Relaxed structures: R-3m Bi4Se3(0001) on Cmcm CaAg(001)

7 cells of Bi4Se3(0001) on 5 of CaAg(001), with [5-4-10] along [010]; the film is strained by +1.6% and −0.3% in the plane and −0.9% along its normal. The learned potential PET-MAD placed the film on the substrate, for up to three pairs of terminations. DFT then relaxed up to 6 Å on each side of the interface, with the rest of the substrate held and the rest of the film rigid, and the same atoms of each slab alone.

The interface (25 Ag, 28 Bi, 25 Ca and 21 Se atoms), relaxed in r2SCAN+rVV10:
99
Lattice="0 11.2761 0 -9.9486 5.638 0 0 0 35.84" pbc="T T F"
Ca -5.97 4.098 6.653
Ca -1.991 4.097 6.653
Ag -7.957 6.564 6.678
Ag -3.978 6.564 6.678
Ca -7.96 9.736 6.653
Ca -3.981 9.736 6.653
Ca -0.001 9.736 6.653
Ag -9.947 12.202 6.678
Ag -5.968 12.202 6.678
Ag -1.988 12.202 6.678
Ca 0.001 1.609 8.916
Ag -7.96 4.778 8.902
Ag -3.981 4.778 8.902
Ag -0.001 4.778 8.902
Ca -5.968 7.247 8.916
Ca -1.989 7.247 8.916
Ag -5.97 10.416 8.902
Ag -1.991 10.416 8.902
Ca -7.958 12.885 8.916
Ca -3.979 12.885 8.916
Ca -5.969 4.038 11.219
Ca -1.99 4.038 11.219
Ag -7.959 6.462 11.219
Ag -3.979 6.462 11.219
Ag 0 6.462 11.219
Ca -7.959 9.676 11.219
Ca -3.979 9.676 11.219
Ca 0 9.676 11.219
Ag -5.969 12.1 11.219
Ag -1.99 12.1 11.219
Ca -7.936 13.018 13.253
Ca -0.026 1.633 13.478
Ag -0.015 4.706 13.493
Ca -3.971 12.84 13.512
Ag -8.028 4.838 13.577
Ag -3.942 4.913 13.645
Ca -1.959 7.213 13.58
Ag -6.107 10.479 13.606
Ca -5.962 7.278 13.687
Ag -1.911 10.393 13.681
Ag -9.402 12.062 15.473
Ag -6.547 12.213 15.782
Ca -5.965 4.184 16.023
Ag -8.732 6.037 16.018
Ag -3.74 6.577 16.046
Ag -1.55 11.907 16.006
Ca -1.987 4.08 16.164
Ca -4.201 9.961 16.336
Se -3.988 13.157 16.263
Se -6.427 7.38 16.518
Ca -0.516 8.86 16.703
Ca -8.147 9.655 16.679
Se -0.182 2.34 17.758
Se -0.082 6.124 18.032
Se -8.071 15.298 18.012
Se -6.136 10.979 18.307
Se -2.104 10.525 18.36
Bi -4.188 4.704 18.621
Bi -3.114 7.542 18.779
Bi -5.951 8.351 19.439
Bi -1.39 4.189 19.762
Bi -9.504 5.642 19.843
Bi -3.908 12.16 19.942
Bi -8.112 12.831 19.952
Se -9.909 14.549 21.405
Se -1.587 1.649 21.515
Se -4.387 9.863 21.509
Se -7.312 6.457 21.572
Se -8.587 10.607 21.607
Se -5.784 13.707 21.586
Se -2.836 5.68 21.828
Bi -3.399 3.279 23.419
Bi -0.557 6.501 23.419
Bi -4.821 7.306 23.419
Bi -9.084 8.111 23.419
Bi -1.978 10.528 23.419
Bi -6.242 11.333 23.419
Bi -7.663 15.36 23.419
Se -1.04 4.069 24.907
Se -5.304 4.874 24.907
Se -9.568 5.679 24.907
Se -2.462 8.096 24.907
Se -6.725 8.901 24.907
Se -3.883 12.123 24.907
Se -8.146 12.928 24.907
Bi -1.533 1.621 27.461
Bi -2.954 5.648 27.461
Bi -7.218 6.453 27.461
Bi -0.112 8.87 27.461
Bi -4.375 9.675 27.461
Bi -8.639 10.48 27.461
Bi -5.796 13.702 27.461
Bi -3.438 3.217 29.194
Bi -0.596 6.439 29.194
Bi -4.86 7.244 29.194
Bi -9.123 8.05 29.194
Bi -2.017 10.466 29.194
Bi -6.281 11.271 29.194
Bi -7.702 15.298 29.194

The strained slab of R-3m Bi4Se3(0001) alone (28 Bi and 21 Se atoms), relaxed in r2SCAN+rVV10:
49
Lattice="0 11.2761 0 -9.9486 5.638 0 0 0 24" pbc="T T F"
Se -3.419 3.284 6.545
Se -0.577 6.506 6.545
Se -4.841 7.311 6.545
Se -9.104 8.117 6.545
Se -1.998 10.533 6.545
Se -6.262 11.338 6.545
Se -7.683 15.365 6.545
Bi -1.056 4.083 7.99
Bi -5.319 4.888 7.99
Bi -9.583 5.694 7.99
Bi -2.477 8.11 7.99
Bi -6.74 8.915 7.99
Bi -3.898 12.137 7.99
Bi -8.162 12.943 7.99
Se -1.544 1.646 9.872
Se -2.965 5.673 9.872
Se -7.229 6.479 9.872
Se -0.122 8.895 9.872
Se -4.386 9.701 9.872
Se -8.65 10.506 9.872
Se -5.807 13.728 9.872
Bi -3.449 3.245 11.68
Bi -0.606 6.467 11.68
Bi -4.87 7.273 11.68
Bi -9.134 8.078 11.68
Bi -2.027 10.494 11.68
Bi -6.291 11.3 11.68
Bi -7.712 15.327 11.68
Se -1.089 4.035 13.167
Se -5.353 4.841 13.167
Se -9.617 5.646 13.167
Se -2.511 8.062 13.167
Se -6.774 8.868 13.167
Se -3.932 12.09 13.167
Se -8.196 12.895 13.167
Bi -1.582 1.587 15.722
Bi -3.003 5.614 15.722
Bi -7.267 6.42 15.722
Bi -0.161 8.836 15.722
Bi -4.424 9.642 15.722
Bi -8.688 10.447 15.722
Bi -5.846 13.669 15.722
Bi -3.488 3.183 17.455
Bi -0.645 6.405 17.455
Bi -4.909 7.211 17.455
Bi -9.173 8.016 17.455
Bi -2.067 10.432 17.455
Bi -6.33 11.238 17.455
Bi -7.751 15.265 17.455

The interface (25 Ag, 28 Bi, 25 Ca and 21 Se atoms), relaxed in r2SCAN+rVV10:
99
Lattice="0 11.2761 0 -9.9486 5.638 0 0 0 35.84" pbc="T T F"
Ca -5.97 4.098 6.686
Ca -1.991 4.097 6.686
Ag -7.957 6.564 6.711
Ag -3.978 6.564 6.711
Ca -7.96 9.736 6.686
Ca -3.981 9.736 6.686
Ca -0.001 9.736 6.686
Ag -9.947 12.202 6.711
Ag -5.968 12.202 6.711
Ag -1.988 12.202 6.711
Ca 0.001 1.609 8.948
Ag -7.96 4.778 8.935
Ag -3.981 4.778 8.935
Ag -0.001 4.778 8.935
Ca -5.968 7.247 8.948
Ca -1.989 7.247 8.948
Ag -5.97 10.416 8.935
Ag -1.991 10.416 8.935
Ca -7.958 12.885 8.948
Ca -3.979 12.885 8.948
Ca -5.969 4.038 11.252
Ca -1.99 4.038 11.252
Ag -7.959 6.462 11.252
Ag -3.979 6.462 11.252
Ag 0 6.462 11.252
Ca -7.959 9.676 11.252
Ca -3.979 9.676 11.252
Ca 0 9.676 11.252
Ag -5.969 12.1 11.252
Ag -1.99 12.1 11.252
Ca -9.906 7.239 13.537
Ca -5.924 7.281 13.485
Ca -1.978 7.29 13.546
Ag -7.904 4.803 13.618
Ag -3.976 4.805 13.601
Ag -0.02 4.829 13.613
Ag -6.036 10.493 13.631
Ag -1.989 10.477 13.625
Ca -7.996 12.924 13.579
Ca -4.013 12.886 13.599
Ag -7.745 6.546 15.775
Ag -3.97 6.617 15.763
Ag -1.905 12.2 15.823
Ca -2.001 4.08 15.877
Ag -0.019 6.598 15.876
Ca -8.071 9.678 15.884
Ca -4.083 9.82 15.926
Ag -6.124 12.177 15.93
Ca -5.868 4.068 15.98
Ca -9.934 15.461 15.984
Bi -3.793 13.248 17.877
Bi -9.468 7.021 18.092
Bi -7.966 13.866 18.057
Bi -5.129 6.244 18.413
Bi -2.212 9.184 18.468
Bi -0.781 5.372 18.556
Bi -6.419 10.102 18.587
Bi -5.612 3.588 19.816
Bi -1.534 2.784 19.93
Bi -9.666 15.76 19.856
Bi -7.187 7.636 20.143
Bi -3.993 11.049 20.075
Bi -8.348 11.766 20.237
Bi -2.79 6.857 20.282
Se -0.364 7.71 22.444
Se -4.646 8.535 22.419
Se -8.924 9.321 22.433
Se -3.22 4.448 22.461
Se -7.445 5.253 22.473
Se -1.745 11.702 22.478
Se -6.033 12.522 22.476
Bi -0.833 5.27 23.988
Bi -5.096 6.076 23.988
Bi -9.36 6.881 23.988
Bi -2.254 9.297 23.988
Bi -6.518 10.103 23.988
Bi -3.675 13.325 23.988
Bi -7.939 14.13 23.988
Se -1.315 2.84 25.795
Se -5.579 3.645 25.795
Se -2.736 6.867 25.795
Se -7 7.673 25.795
Se -4.157 10.894 25.795
Se -8.421 11.7 25.795
Se -9.842 15.727 25.795
Bi -3.22 4.438 27.677
Bi -7.484 5.244 27.677
Bi -0.378 7.66 27.677
Bi -4.641 8.465 27.677
Bi -8.905 9.271 27.677
Bi -1.799 11.687 27.677
Bi -6.062 12.492 27.677
Se -0.857 5.234 29.123
Se -5.121 6.039 29.123
Se -9.385 6.845 29.123
Se -2.279 9.261 29.123
Se -6.542 10.066 29.123
Se -3.7 13.288 29.123
Se -7.964 14.094 29.123

The strained slab of R-3m Bi4Se3(0001) alone (28 Bi and 21 Se atoms), relaxed in r2SCAN+rVV10:
49
Lattice="0 11.2761 0 -9.9486 5.638 0 0 0 24" pbc="T T F"
Bi -3.641 2.098 6.579
Bi -0.798 5.32 6.578
Bi -5.062 6.125 6.579
Bi -9.326 6.93 6.579
Bi -2.219 9.347 6.578
Bi -6.483 10.152 6.579
Bi -7.905 14.179 6.578
Bi -1.275 2.89 8.291
Bi -5.539 3.695 8.291
Bi -2.696 6.917 8.291
Bi -6.96 7.722 8.291
Bi -4.117 10.944 8.291
Bi -8.381 11.749 8.291
Bi -9.802 15.777 8.291
Se -3.208 4.468 10.812
Se -7.471 5.274 10.812
Se -0.365 7.69 10.812
Se -4.629 8.496 10.812
Se -8.893 9.301 10.812
Se -1.787 11.717 10.812
Se -6.05 12.523 10.812
Bi -0.838 5.264 12.32
Bi -5.102 6.07 12.32
Bi -9.366 6.875 12.32
Bi -2.26 9.291 12.32
Bi -6.523 10.097 12.32
Bi -3.681 13.319 12.32
Bi -7.945 14.124 12.32
Se -1.321 2.834 14.127
Se -5.584 3.639 14.127
Se -2.742 6.861 14.127
Se -7.006 7.667 14.127
Se -4.163 10.888 14.127
Se -8.427 11.694 14.127
Se -9.848 15.721 14.127
Bi -3.226 4.432 16.009
Bi -7.489 5.238 16.009
Bi -0.383 7.654 16.009
Bi -4.647 8.46 16.009
Bi -8.911 9.265 16.009
Bi -1.804 11.681 16.009
Bi -6.068 12.487 16.009
Se -0.863 5.228 17.456
Se -5.127 6.033 17.456
Se -9.391 6.839 17.456
Se -2.284 9.255 17.456
Se -6.548 10.06 17.456
Se -3.706 13.282 17.456
Se -7.969 14.088 17.456
